Relaxed crystal structures

Rh3Sn2S2 (R-3m), no spin, relaxed in r2SCAN+rVV10:
{"group": "R-3m", "cell": {"a": 5.659, "c": 13.268}, "sites": [["Rh", "9d", 0.5, 0, 0.5], ["Sn", "3a", 0, 0, 0], ["Sn", "3b", 0, 0, 0.5], ["S", "6c", 0, 0, 0.2887]]}
